Relaxed structures: P63/mmc Ti2AlC(0001) on Pm-3m BaSnO3(110)

12 cells of Ti2AlC(0001) on 4 of BaSnO3(110), with [11-20] along [1-10]; the film is strained by +4.0% and −4.5% in the plane and +0.3% along its normal. The learned potential PET-MAD placed the film on the substrate, for up to three pairs of terminations. DFT then relaxed up to 6 Å on each side of the interface, with the rest of the substrate held and the rest of the film rigid, and the same atoms of each slab alone.

The interface (24 Al, 28 Ba, 24 C, 84 O, 28 Sn and 48 Ti atoms), relaxed in r2SCAN+rVV10:
236
Lattice="0 5.8312 0 -16.4931 0 0 0 0 48" pbc="T T F"
O -14.431 4.471 7.452
O -10.307 4.471 7.452
O -6.184 4.471 7.452
O -2.061 4.471 7.452
Ba -12.369 5.684 8.461
Ba -8.245 5.684 8.461
Ba -4.122 5.684 8.461
Ba 0.001 5.684 8.461
O -12.369 2.621 8.604
O -8.245 2.621 8.604
O -4.122 2.621 8.604
O 0.001 2.621 8.604
Sn -14.43 2.974 8.701
Sn -10.307 2.974 8.701
Sn -6.183 2.974 8.701
Sn -2.06 2.974 8.701
O -14.431 1.304 9.9
O -10.308 1.304 9.9
O -6.185 1.304 9.9
O -2.061 1.304 9.9
O -14.435 4.23 10.273
O -10.312 4.23 10.273
O -6.188 4.23 10.273
O -2.065 4.23 10.273
O -12.37 0.017 11.531
O -8.247 0.017 11.531
O -4.124 0.017 11.531
O -0.001 0.017 11.531
Sn -14.432 5.826 11.535
Sn -10.309 5.826 11.535
Sn -6.185 5.826 11.535
Sn -2.062 5.826 11.535
Ba -12.372 2.889 11.582
Ba -8.249 2.889 11.582
Ba -4.126 2.889 11.582
Ba -0.003 2.889 11.582
O -14.431 1.458 13.004
O -10.308 1.458 13.004
O -6.185 1.458 13.004
O -2.062 1.458 13.004
O -14.431 4.373 13.004
O -10.308 4.373 13.004
O -6.185 4.373 13.004
O -2.062 4.373 13.004
Ba -12.37 0 14.462
Ba -8.246 0 14.462
Ba -4.123 0 14.462
Ba 0 0 14.462
Sn -14.431 2.916 14.462
O -12.37 2.916 14.462
Sn -10.308 2.916 14.462
O -8.246 2.916 14.462
Sn -6.185 2.916 14.462
O -4.123 2.916 14.462
Sn -2.062 2.916 14.462
O 0 2.916 14.462
O -14.431 1.458 15.92
O -10.308 1.458 15.92
O -6.185 1.458 15.92
O -2.062 1.458 15.92
O -14.431 4.373 15.92
O -10.308 4.373 15.92
O -6.185 4.373 15.92
O -2.062 4.373 15.92
Sn -14.431 0 17.378
O -12.37 0 17.378
Sn -10.308 0 17.378
O -8.246 0 17.378
Sn -6.185 0 17.378
O -4.123 0 17.378
Sn -2.062 0 17.378
O 0 0 17.378
Ba -12.37 2.916 17.378
Ba -8.246 2.916 17.378
Ba -4.123 2.916 17.378
Ba 0 2.916 17.378
O -14.431 1.458 18.836
O -10.308 1.458 18.836
O -6.185 1.458 18.836
O -2.062 1.458 18.836
O -14.431 4.373 18.836
O -10.308 4.373 18.836
O -6.185 4.373 18.836
O -2.062 4.373 18.836
Ba -12.37 0 20.293
Ba -8.246 0 20.293
Ba -4.123 0 20.293
Ba 0 0 20.293
Sn -14.431 2.916 20.293
O -12.37 2.916 20.293
Sn -10.308 2.916 20.293
O -8.246 2.916 20.293
Sn -6.185 2.916 20.293
O -4.123 2.916 20.293
Sn -2.062 2.916 20.293
O 0 2.916 20.293
O -14.431 1.458 21.751
O -10.308 1.458 21.751
O -6.185 1.458 21.751
O -2.062 1.458 21.751
O -14.431 4.373 21.751
O -10.308 4.373 21.751
O -6.185 4.373 21.751
O -2.062 4.373 21.751
Ba -8.253 2.915 23.145
Ba -4.069 2.915 23.122
Sn -14.424 0 23.191
O -12.329 0 23.189
Sn -10.307 0 23.194
Sn -2.043 -0.001 23.192
Sn -6.167 5.831 23.23
O -0.026 5.83 23.152
O -8.221 0 23.251
O -4.122 -0.001 23.256
Ba -16.35 2.915 23.274
Ba -12.508 2.915 23.261
O -14.42 1.412 24.626
O -14.42 4.418 24.625
O -10.302 1.406 24.727
O -2.026 1.413 24.718
O -10.301 4.423 24.725
O -2.027 4.416 24.718
O -6.189 1.416 24.781
O -6.189 4.412 24.781
Ba -16.297 5.829 25.927
Ba -12.541 5.83 25.97
Sn -10.224 2.914 26.175
Sn -5.87 2.914 26.208
Sn -2.228 2.914 26.182
Ba -8.203 5.829 26.17
Ba -4.011 5.829 26.178
Sn -14.551 2.91 27.393
O -8.479 1.428 28.444
O -3.046 1.412 28.417
O -8.479 4.391 28.444
O -3.046 4.407 28.418
O -11.207 5.824 28.434
O -5.668 5.825 28.365
O -0.237 5.825 28.449
O -11.149 2.909 28.536
Ti -15.785 1.395 29.537
Ti -10.188 1.438 29.544
Ti -7.668 2.909 29.528
Ti -2.228 2.909 29.516
Ti -15.785 4.424 29.537
Ti -10.187 4.38 29.544
Ti -1.969 5.825 29.486
Ti -4.722 1.368 29.551
Ti -12.804 2.909 29.59
Ti -4.722 4.451 29.55
Ti -12.794 5.825 29.606
Ti -7.47 5.825 29.552
C -6.59 1.458 30.739
C -1.109 1.459 30.707
C -14.829 2.909 30.735
C -3.851 2.909 30.744
C -6.59 4.36 30.739
C -1.109 4.359 30.707
C -14.814 5.825 30.685
C -12.044 1.444 30.81
C -9.314 2.909 30.792
C -12.045 4.374 30.81
C -9.31 5.825 30.806
C -3.857 5.825 30.782
Ti -5.658 2.909 31.849
Ti -0.168 2.909 31.832
Ti -8.382 1.445 31.932
Ti -2.899 1.444 31.91
Ti -13.922 1.453 31.871
Ti -13.922 4.365 31.871
Ti -8.382 4.373 31.932
Ti -2.899 4.374 31.91
Ti -5.683 5.825 31.922
Ti -0.178 5.825 31.901
Ti -11.125 2.909 31.953
Ti -11.119 5.825 31.953
Al -15.668 1.451 34.158
Al -10.17 1.451 34.158
Al -4.672 1.451 34.158
Al -12.919 2.909 34.158
Al -7.421 2.909 34.158
Al -1.923 2.909 34.158
Al -15.668 4.367 34.158
Al -10.17 4.367 34.158
Al -4.672 4.367 34.158
Al -12.919 5.824 34.158
Al -7.421 5.824 34.158
Al -1.923 5.824 34.158
Ti -13.863 1.452 36.414
Ti -8.366 1.452 36.414
Ti -2.868 1.452 36.414
Ti -11.114 2.91 36.414
Ti -5.617 2.91 36.414
Ti -0.119 2.91 36.414
Ti -13.863 4.368 36.414
Ti -8.366 4.368 36.414
Ti -2.868 4.368 36.414
Ti -11.114 5.826 36.414
Ti -5.617 5.826 36.414
Ti -0.119 5.826 36.414
C -12.034 1.451 37.565
C -6.536 1.451 37.565
C -1.038 1.451 37.565
C -14.783 2.909 37.565
C -9.285 2.909 37.565
C -3.787 2.909 37.565
C -12.034 4.367 37.565
C -6.536 4.367 37.565
C -1.038 4.367 37.565
C -14.783 5.824 37.565
C -9.285 5.824 37.565
C -3.787 5.824 37.565
Ti -15.707 1.452 38.725
Ti -10.21 1.452 38.725
Ti -4.712 1.452 38.725
Ti -12.958 2.91 38.725
Ti -7.461 2.91 38.725
Ti -1.963 2.91 38.725
Ti -15.707 4.368 38.725
Ti -10.21 4.368 38.725
Ti -4.712 4.368 38.725
Ti -12.958 5.826 38.725
Ti -7.461 5.826 38.725
Ti -1.963 5.826 38.725
Al -13.913 1.454 40.967
Al -8.416 1.454 40.967
Al -2.918 1.454 40.967
Al -11.164 2.912 40.967
Al -5.667 2.912 40.967
Al -0.169 2.912 40.967
Al -13.913 4.37 40.967
Al -8.416 4.37 40.967
Al -2.918 4.37 40.967
Al -11.164 5.827 40.967
Al -5.667 5.827 40.967
Al -0.169 5.827 40.967

The strained slab of P63/mmc Ti2AlC(0001) alone (24 Al, 24 C and 48 Ti atoms), relaxed in r2SCAN+rVV10:
96
Lattice="0 5.8312 0 -16.4931 0 0 0 0 25.6" pbc="T T F"
Ti -14.779 1.169 7.114
Ti -9.281 1.169 7.114
Ti -3.783 1.169 7.114
Ti -12.029 2.627 7.114
Ti -6.532 2.627 7.114
Ti -1.034 2.627 7.114
Ti -14.779 4.084 7.114
Ti -9.281 4.084 7.114
Ti -3.783 4.084 7.114
Ti -12.03 5.542 7.114
Ti -6.532 5.542 7.114
Ti -1.034 5.542 7.114
C -11.103 1.169 8.237
C -5.605 1.169 8.237
C -0.107 1.169 8.238
C -13.852 2.627 8.237
C -8.354 2.627 8.238
C -2.856 2.627 8.237
C -11.103 4.084 8.237
C -5.605 4.084 8.237
C -0.107 4.084 8.238
C -13.852 5.542 8.237
C -8.354 5.542 8.237
C -2.856 5.542 8.237
Ti -12.931 1.169 9.415
Ti -7.433 1.169 9.415
Ti -1.935 1.169 9.415
Ti -15.68 2.627 9.415
Ti -10.182 2.627 9.415
Ti -4.684 2.627 9.415
Ti -12.931 4.084 9.415
Ti -7.433 4.084 9.415
Ti -1.935 4.084 9.415
Ti -15.68 5.542 9.415
Ti -10.182 5.542 9.415
Ti -4.684 5.542 9.415
Al -14.697 1.169 11.679
Al -9.2 1.169 11.679
Al -3.702 1.169 11.679
Al -11.949 2.626 11.679
Al -6.451 2.626 11.679
Al -0.953 2.626 11.679
Al -14.697 4.084 11.679
Al -9.2 4.084 11.679
Al -3.702 4.084 11.679
Al -11.949 5.542 11.679
Al -6.451 5.542 11.679
Al -0.953 5.542 11.679
Ti -12.893 1.17 13.935
Ti -7.396 1.17 13.935
Ti -1.898 1.17 13.935
Ti -15.642 2.628 13.935
Ti -10.144 2.628 13.935
Ti -4.647 2.628 13.935
Ti -12.893 4.085 13.935
Ti -7.396 4.085 13.935
Ti -1.898 4.085 13.935
Ti -15.642 5.543 13.935
Ti -10.144 5.543 13.935
Ti -4.647 5.543 13.935
C -11.064 1.169 15.086
C -5.566 1.169 15.086
C -0.068 1.169 15.086
C -13.813 2.626 15.086
C -8.315 2.626 15.086
C -2.817 2.626 15.086
C -11.064 4.084 15.086
C -5.566 4.084 15.086
C -0.068 4.084 15.086
C -13.813 5.542 15.086
C -8.315 5.542 15.086
C -2.817 5.542 15.086
Ti -14.737 1.17 16.246
Ti -9.239 1.17 16.246
Ti -3.742 1.17 16.246
Ti -11.988 2.628 16.246
Ti -6.491 2.628 16.246
Ti -0.993 2.628 16.246
Ti -14.737 4.085 16.246
Ti -9.239 4.085 16.246
Ti -3.742 4.085 16.246
Ti -11.988 5.543 16.246
Ti -6.491 5.543 16.246
Ti -0.993 5.543 16.246
Al -12.943 1.171 18.488
Al -7.445 1.171 18.488
Al -1.948 1.171 18.488
Al -15.692 2.629 18.488
Al -10.194 2.629 18.488
Al -4.697 2.629 18.488
Al -12.943 4.087 18.488
Al -7.445 4.087 18.488
Al -1.948 4.087 18.488
Al -15.692 5.545 18.488
Al -10.194 5.545 18.488
Al -4.697 5.545 18.488
